Relaxed point defects in SiC (P63mc)

Each is one defect in a periodic cell, named by the atoms that it adds and removes. Nearby atoms may have rearranged, and its site needn't be the most stable one. Unless it was free, the lattice is the bulk crystal's, which may come from another functional.

Cl in place of one Si atom (C48ClSi47, charge +2, atomic moments summing to 0.5 μB), loosely relaxed in HSE06:
96
Lattice="0 0 10.0763 9.2329 5.3306 0 0 10.6612 0" pbc="T T T"
Si 1.517 2.714 0.025
Si 4.609 2.667 0.003
Si 3.06 5.316 0
Si 1.612 7.938 0.029
Si 3.165 10.628 0.029
Si 6.159 10.685 0.001
Si 9.228 10.667 0.002
Si 7.64 13.322 0.025
Cl 0.196 10.541 0.083
C 1.543 2.663 1.891
C 0.002 5.331 1.885
C 3.075 5.324 1.885
C 6.153 5.331 1.88
C 1.552 7.985 1.898
C 4.621 7.992 1.883
C 7.694 7.996 1.879
C 3.093 10.654 1.899
C 6.161 10.665 1.885
C 4.617 13.324 1.886
C 7.696 13.325 1.891
C 0.051 10.63 1.982
Si 1.538 4.449 2.527
Si 4.607 4.435 2.518
Si 7.644 4.415 2.523
Si 0.004 7.098 2.528
Si 3.094 7.091 2.529
Si 6.152 7.108 2.518
Si 9.232 7.161 2.521
Si 4.638 9.764 2.529
Si 7.695 9.781 2.518
Si 3.088 12.436 2.528
Si 6.147 12.432 2.528
Si 1.616 9.726 2.574
C 0 1.767 4.404
C 1.536 4.438 4.415
C 4.611 4.439 4.403
C 7.701 4.447 4.404
C 0.002 7.108 4.416
C 3.081 7.103 4.417
C 6.155 7.108 4.405
C 1.547 9.768 4.442
C 4.623 9.771 4.417
C 7.695 9.779 4.402
C 3.079 12.434 4.416
C 6.157 12.442 4.415
Si -0.001 0 5.036
Si 1.545 2.665 5.031
Si 4.618 2.669 5.037
Si 3.077 5.326 5.037
Si 6.141 5.333 5.02
Si 1.545 7.981 5.045
Si 4.619 7.994 5.038
Si 7.686 8.007 5.018
Si 3.095 10.663 5.044
Si 6.16 10.665 5.036
Si 9.232 10.659 5.036
Si 7.697 13.323 5.032
C 1.533 2.661 6.928
C 4.612 2.667 6.924
C 3.07 5.328 6.922
C 6.136 5.324 6.895
C 1.539 7.997 6.936
C 4.617 7.997 6.925
C 7.692 8.017 6.893
C 3.079 10.66 6.934
C 6.155 10.67 6.922
C 9.229 10.664 6.924
C 7.695 13.336 6.929
C 9.213 5.343 6.953
Si 3.076 3.554 7.547
Si 6.148 3.561 7.544
Si 4.606 6.218 7.546
Si 7.64 6.252 7.507
Si 0.002 8.89 7.508
Si 6.153 8.896 7.546
Si 9.225 8.889 7.544
Si 1.538 11.547 7.507
Si 4.622 11.557 7.55
Si 7.694 11.553 7.546
Si 1.536 6.212 7.55
Si 3.086 8.88 7.554
C 7.396 6.393 9.33
C 3.067 3.532 9.445
C 6.149 3.565 9.445
C 1.532 6.204 9.447
C 4.57 6.217 9.444
C 6.138 8.929 9.443
C 9.222 8.887 9.445
C 4.627 11.565 9.447
C 7.707 11.575 9.444
C 0.047 8.8 9.459
C 3.083 8.882 9.455
C 1.644 11.557 9.455
Si 6.091 5.331 10.074
Si 4.626 7.992 10.072
Si 7.663 8.053 10.073

Cl in place of one Si atom (C48ClSi47, charge +1), loosely relaxed in HSE06:
96
Lattice="0 0 10.0763 9.2329 5.3306 0 0 10.6612 0" pbc="T T T"
Si 1.543 2.735 0.026
Si 3.073 5.319 0.001
Si 1.576 7.942 0.003
Si 3.146 10.632 0.027
Si 6.142 10.668 0.001
Cl 0.174 10.735 0.126
C 1.547 2.68 1.9
C 4.618 2.667 1.885
C 0.003 5.336 1.883
C 3.081 5.329 1.887
C 6.16 5.333 1.878
C 1.55 7.993 1.888
C 4.624 7.996 1.884
C 7.697 8.005 1.887
C 3.096 10.66 1.901
C 6.157 10.667 1.887
C 7.699 13.329 1.878
C 0.064 10.692 1.995
Si 3.087 1.782 2.529
Si 4.615 4.44 2.517
Si 7.669 4.428 2.505
Si 1.542 4.46 2.53
Si 0.005 7.107 2.517
Si 3.092 7.1 2.52
Si 6.158 7.111 2.517
Si 4.635 9.767 2.53
Si 7.695 9.787 2.519
Si 6.152 12.438 2.518
Si 0.005 1.848 2.554
Si 1.606 9.741 2.559
C 0.001 1.783 4.431
C 3.078 1.777 4.42
C 1.538 4.444 4.419
C 4.616 4.439 4.404
C 7.706 4.449 4.395
C 0.004 7.109 4.407
C 3.086 7.103 4.408
C 6.158 7.109 4.407
C 1.546 9.77 4.434
C 4.619 9.772 4.42
C 7.694 9.782 4.406
C 6.153 12.441 4.405
Si 0.002 0.001 5.045
Si 1.546 2.671 5.047
Si 4.62 2.668 5.037
Si -0.001 5.334 5.038
Si 3.082 5.328 5.036
Si 6.151 5.331 5.02
Si 1.55 7.983 5.034
Si 4.62 7.993 5.04
Si 7.688 8.011 5.032
Si 3.088 10.664 5.048
Si 6.157 10.665 5.036
Si 7.694 13.323 5.02
C 1.536 2.659 6.94
C 4.611 2.663 6.924
C 3.073 5.324 6.92
C 6.139 5.319 6.897
C 1.551 7.986 6.909
C 4.615 7.992 6.927
C 7.692 8.013 6.905
C 3.072 10.661 6.941
C 6.148 10.663 6.92
C 9.229 10.661 6.925
C 7.679 13.319 6.901
C 9.217 5.322 6.964
Si 1.529 0.882 7.539
Si 6.153 3.553 7.541
Si 4.609 6.213 7.549
Si 7.647 6.24 7.527
Si 7.687 11.546 7.547
Si 9.228 14.172 7.52
Si 3.08 3.553 7.554
Si 1.539 6.213 7.551
Si 3.078 8.877 7.554
Si 6.151 8.888 7.552
Si 9.226 8.886 7.552
Si 4.618 11.552 7.554
C 7.4 6.398 9.341
C 3.082 3.55 9.449
C 6.151 3.552 9.44
C 1.547 6.188 9.445
C 4.573 6.214 9.445
C 0.012 8.568 9.354
C 6.13 8.918 9.446
C 7.673 11.524 9.444
C 4.617 11.559 9.449
C 3.076 8.88 9.453
C 9.227 8.885 9.451
C 1.647 11.606 9.488
Si 4.612 2.665 10.075
Si 6.105 5.325 10.067
Si 4.618 7.989 10.07
Si 7.661 8.049 10.074
Si 9.225 10.665 10.071
Si 7.658 13.291 10.072

Cl in place of one Si atom (C48ClSi47, atomic moments summing to 0.5 μB), loosely relaxed in HSE06:
96
Lattice="0 0 10.0763 9.2329 5.3306 0 0 10.6612 0" pbc="T T T"
Cl 8.924 15.809 0.203
C 1.549 2.676 1.882
C 4.626 2.671 1.879
C 0.01 5.34 1.879
C 3.088 5.335 1.884
C 6.168 5.338 1.884
C 1.554 7.999 1.884
C 4.629 8 1.879
C 7.704 8.007 1.883
C 3.092 10.665 1.883
C 6.165 10.668 1.885
C 7.707 13.334 1.885
C 0.012 10.667 2.11
Si 0.013 1.822 2.54
Si 3.087 1.783 2.511
Si 4.622 4.445 2.514
Si 1.548 4.455 2.514
Si 0.011 7.112 2.518
Si 3.094 7.109 2.515
Si 6.164 7.115 2.517
Si 1.585 9.762 2.541
Si 4.632 9.775 2.514
Si 7.703 9.786 2.514
Si 6.16 12.442 2.515
Si 7.667 4.427 2.573
C 0.008 1.795 4.425
C 3.083 1.78 4.405
C 4.62 4.444 4.405
C 7.685 4.437 4.447
C 1.547 4.457 4.403
C 0.009 7.118 4.411
C 3.095 7.11 4.404
C 6.169 7.111 4.41
C 1.559 9.771 4.426
C 4.633 9.773 4.403
C 7.705 9.787 4.403
C 6.158 12.441 4.405
Si 0.008 0.004 5.038
Si 1.551 2.684 5.029
Si 4.622 2.669 5.034
Si 0.01 5.341 5.034
Si 3.087 5.337 5.032
Si 6.15 5.333 5.042
Si 1.56 7.993 5.033
Si 4.631 8 5.034
Si 7.702 8.015 5.032
Si 3.1 10.662 5.029
Si 6.166 10.666 5.033
Si 7.694 13.321 5.043
C 0.01 0.007 6.949
C 1.548 2.684 6.903
C 4.622 2.668 6.921
C 0.009 5.341 6.922
C 3.086 5.335 6.917
C 6.153 5.332 6.916
C 1.561 7.996 6.906
C 4.63 7.998 6.922
C 7.705 8.016 6.905
C 3.098 10.66 6.903
C 6.162 10.666 6.918
C 7.695 13.324 6.918
Si 1.572 0.908 7.525
Si 0.011 3.562 7.543
Si 6.163 3.558 7.547
Si 7.682 6.243 7.528
Si 0.015 8.864 7.528
Si 3.091 8.889 7.544
Si 3.086 3.56 7.552
Si 1.551 6.225 7.553
Si 4.62 6.223 7.555
Si 6.166 8.892 7.553
Si 4.626 11.554 7.552
Si 7.7 11.55 7.555
C 1.793 1.035 9.347
C 0.008 3.563 9.441
C 3.101 3.578 9.448
C 6.172 3.563 9.443
C 1.557 6.198 9.447
C 4.585 6.227 9.448
C 7.468 6.38 9.357
C 0.027 8.613 9.361
C 3.09 8.887 9.441
C 6.145 8.913 9.448
C 7.685 11.519 9.448
C 4.648 11.559 9.448
Si 1.556 2.702 10.071
Si 4.625 2.671 10.065
Si 0.006 5.337 10.066
Si 3.08 5.332 10.074
Si 6.109 5.343 10.067
Si 1.583 7.963 10.071
Si 4.625 7.999 10.066
Si 7.687 8.05 10.07
Si 3.118 10.658 10.071
Si 6.157 10.663 10.074
Si 7.68 13.28 10.068

Cl in place of one Si atom (C48ClSi47, charge -1), loosely relaxed in HSE06:
96
Lattice="0 0 10.0763 9.2329 5.3306 0 0 10.6612 0" pbc="T T T"
Cl 8.834 15.758 0.221
C 1.554 2.676 1.874
C 4.628 2.672 1.88
C 0.012 5.338 1.878
C 3.088 5.339 1.886
C 6.163 5.339 1.888
C 1.556 8.002 1.882
C 4.629 8.004 1.879
C 7.706 8.006 1.881
C 3.096 10.67 1.875
C 6.168 10.667 1.887
C 7.707 13.328 1.888
C 0.007 10.663 2.105
Si 0.021 1.817 2.527
Si 3.084 1.782 2.507
Si 1.551 4.448 2.507
Si 4.621 4.446 2.514
Si 0.014 7.11 2.515
Si 3.094 7.11 2.514
Si 6.164 7.117 2.515
Si 1.586 9.771 2.529
Si 4.628 9.781 2.508
Si 7.705 9.785 2.513
Si 6.161 12.441 2.514
Si 7.668 4.427 2.569
C 0.007 1.795 4.418
C 3.084 1.781 4.405
C 4.62 4.443 4.407
C 7.684 4.436 4.444
C 1.547 4.453 4.4
C 0.011 7.117 4.41
C 3.096 7.109 4.405
C 6.168 7.111 4.41
C 1.56 9.77 4.419
C 4.632 9.776 4.401
C 7.703 9.788 4.404
C 6.158 12.442 4.407
Si 0.012 0.006 5.04
Si 1.549 2.679 5.036
Si 4.619 2.667 5.038
Si 0.012 5.339 5.034
Si 3.085 5.334 5.035
Si 6.152 5.332 5.043
Si 1.561 7.997 5.033
Si 4.63 8.003 5.034
Si 7.706 8.014 5.032
Si 3.096 10.664 5.037
Si 6.163 10.668 5.036
Si 7.695 13.323 5.044
C 0.014 0.008 6.936
C 1.544 2.685 6.902
C 4.62 2.668 6.924
C 0.009 5.342 6.921
C 3.086 5.335 6.918
C 6.153 5.332 6.917
C 1.56 7.996 6.906
C 4.633 7.998 6.921
C 7.704 8.014 6.904
C 3.098 10.656 6.903
C 6.163 10.667 6.92
C 7.695 13.324 6.918
Si 0.015 3.559 7.546
Si 7.694 6.237 7.529
Si 0.016 8.877 7.529
Si 3.091 8.895 7.546
Si 1.582 0.913 7.589
Si 3.08 3.555 7.565
Si 6.162 3.557 7.55
Si 1.551 6.226 7.555
Si 4.621 6.224 7.559
Si 6.169 8.892 7.556
Si 4.619 11.553 7.565
Si 7.702 11.551 7.559
C 1.765 1.018 9.353
C 0.018 3.564 9.44
C 6.172 3.563 9.444
C 1.559 6.207 9.449
C 7.471 6.37 9.358
C 0.021 8.624 9.362
C 3.096 8.896 9.441
C 3.109 3.599 9.455
C 4.587 6.237 9.451
C 6.154 8.912 9.45
C 7.695 11.517 9.451
C 4.672 11.556 9.455
Si 1.574 2.647 10.037
Si 3.08 10.702 10.038
Si 4.621 2.67 10.06
Si 0.015 5.332 10.062
Si 3.085 5.339 10.072
Si 6.108 5.344 10.066
Si 1.585 7.978 10.065
Si 4.626 8.009 10.063
Si 7.7 8.044 10.064
Si 6.165 10.665 10.073
Si 7.682 13.28 10.067

Cl in place of one Si atom (C48ClSi47, charge -2, atomic moments summing to 0.6 μB), loosely relaxed in HSE06:
96
Lattice="0 0 10.0763 9.2329 5.3306 0 0 10.6612 0" pbc="T T T"
Cl 9.01 15.774 0.473
C 1.548 2.677 1.874
C 4.626 2.672 1.879
C 0.011 5.341 1.875
C 3.089 5.34 1.887
C 6.173 5.34 1.88
C 1.546 8.014 1.874
C 4.629 8.004 1.875
C 7.707 8.002 1.872
C 3.087 10.67 1.877
C 6.166 10.67 1.888
C 7.711 13.336 1.883
C 0.016 0.019 2.196
Si 3.08 1.783 2.507
Si 4.627 4.449 2.506
Si 1.549 4.451 2.503
Si 0.011 7.117 2.51
Si 3.089 7.115 2.503
Si 6.168 7.114 2.509
Si 4.625 9.781 2.504
Si 7.703 9.782 2.503
Si 6.164 12.446 2.507
Si 0.015 1.836 2.563
Si 7.67 4.431 2.587
Si 1.591 9.768 2.573
C 0.008 1.807 4.439
C 3.08 1.781 4.406
C 4.615 4.441 4.399
C 1.546 4.457 4.398
C 0.01 7.12 4.406
C 3.099 7.107 4.395
C 6.168 7.111 4.406
C 1.571 9.767 4.445
C 4.632 9.775 4.398
C 7.702 9.792 4.395
C 6.152 12.439 4.399
C 7.674 4.432 4.456
Si 0.008 0.005 5.049
Si 1.548 2.685 5.044
Si 4.617 2.667 5.038
Si 0.009 5.344 5.034
Si 3.085 5.335 5.035
Si 6.147 5.328 5.042
Si 1.566 7.992 5.035
Si 4.632 8.001 5.034
Si 7.702 8.021 5.035
Si 3.101 10.663 5.047
Si 6.162 10.668 5.037
Si 7.686 13.32 5.041
C 0.009 0.007 6.924
C 1.543 2.688 6.902
C 4.615 2.666 6.924
C 0.008 5.347 6.92
C 3.087 5.335 6.919
C 6.142 5.325 6.9
C 1.57 7.99 6.891
C 4.634 7.995 6.92
C 7.704 8.023 6.892
C 3.1 10.656 6.905
C 6.162 10.667 6.921
C 7.681 13.318 6.897
Si 0.01 3.56 7.543
Si 6.163 3.559 7.543
Si 7.681 6.238 7.532
Si 0.01 8.862 7.518
Si 3.089 8.892 7.543
Si 1.571 0.909 7.582
Si 3.078 3.554 7.568
Si 1.55 6.229 7.561
Si 4.629 6.221 7.566
Si 6.171 8.887 7.562
Si 4.617 11.552 7.57
Si 7.702 11.559 7.566
C 1.793 1.039 9.329
C 7.396 6.413 9.283
C 0.017 8.503 9.265
C 0.01 3.562 9.435
C 6.169 3.561 9.437
C 3.088 8.893 9.436
C 3.11 3.598 9.458
C 1.571 6.184 9.453
C 4.583 6.229 9.457
C 6.14 8.929 9.454
C 7.683 11.512 9.457
C 4.669 11.557 9.46
Si 1.569 2.65 10.029
Si 6.147 5.354 10.042
Si 1.557 7.972 10.035
Si 7.685 8.018 10.034
Si 3.076 10.7 10.031
Si 7.703 13.3 10.043
Si 4.624 2.672 10.056
Si 0.011 5.331 10.054
Si 3.09 5.334 10.073
Si 4.622 8.006 10.054
Si 6.161 10.668 10.074

Cl in place of one Si atom (C48ClSi47, charge -3), loosely relaxed in HSE06:
96
Lattice="0 0 10.0763 9.2329 5.3306 0 0 10.6612 0" pbc="T T T"
Cl 8.722 5.637 0.465
C 1.548 2.654 1.877
C 0.011 5.33 1.878
C 3.087 5.323 1.89
C 6.167 5.332 1.877
C 1.566 7.982 1.878
C 4.632 7.994 1.877
C 7.702 7.995 1.876
C 3.111 10.657 1.877
C 6.174 10.668 1.889
C 4.631 13.327 1.879
C 7.716 13.335 1.877
C 0.079 10.622 2.238
Si 1.545 4.431 2.503
Si 4.628 4.442 2.503
Si 0.019 7.115 2.506
Si 3.093 7.098 2.505
Si 6.17 7.103 2.502
Si 4.638 9.773 2.504
Si 7.704 9.77 2.503
Si 3.085 12.429 2.505
Si 6.175 12.447 2.503
Si 0.02 1.773 2.559
Si 1.61 9.74 2.554
Si 7.712 15.096 2.561
C 0.013 1.808 4.444
C 1.548 4.45 4.4
C 4.611 4.431 4.394
C 0.016 7.114 4.408
C 3.104 7.097 4.401
C 6.172 7.103 4.4
C 1.596 9.748 4.448
C 4.647 9.767 4.4
C 7.708 9.792 4.394
C 3.085 12.432 4.407
C 6.16 12.437 4.4
C 7.679 15.084 4.445
Si 1.548 2.676 5.046
Si 0.013 5.341 5.037
Si 3.086 5.327 5.038
Si 6.149 5.315 5.024
Si 1.571 7.988 5.049
Si 4.639 7.992 5.034
Si 7.709 8.018 5.024
Si 3.109 10.649 5.048
Si 0.02 10.655 5.03
Si 6.171 10.666 5.039
Si 4.621 13.32 5.037
Si 7.697 13.322 5.048
C 1.545 2.682 6.906
C 0.009 5.341 6.924
C 3.084 5.328 6.922
C 6.135 5.314 6.876
C 1.568 7.987 6.908
C 4.635 7.991 6.92
C 7.701 8.03 6.875
C 0.009 10.662 6.911
C 3.105 10.65 6.905
C 6.165 10.667 6.923
C 4.616 13.323 6.924
C 7.692 13.322 6.908
Si 0.008 3.552 7.542
Si 7.675 6.238 7.484
Si 6.168 14.217 7.544
Si 3.078 3.547 7.574
Si 1.548 6.228 7.573
Si 4.63 6.215 7.562
Si 0.016 8.869 7.584
Si 3.087 8.887 7.551
Si 6.17 8.886 7.561
Si 4.617 11.549 7.575
Si 1.566 11.557 7.582
Si 7.705 11.563 7.574
C 7.368 6.416 9.217
C 0.028 8.607 9.334
C 1.804 11.684 9.327
C 0.001 3.546 9.436
C 6.172 3.568 9.437
C 3.092 8.884 9.44
C 3.105 3.589 9.463
C 1.566 6.177 9.461
C 4.564 6.227 9.452
C 6.127 8.939 9.452
C 7.687 11.521 9.463
C 4.674 11.559 9.462
Si 1.564 2.631 10.034
Si 6.128 5.363 10.027
Si 1.528 7.994 10.036
Si 7.658 8.015 10.027
Si 3.078 10.686 10.033
Si 7.746 13.335 10.035
Si 0.008 5.325 10.055
Si 3.077 5.329 10.074
Si 4.616 8.001 10.056
Si 6.166 10.674 10.074
Si 4.63 13.333 10.056
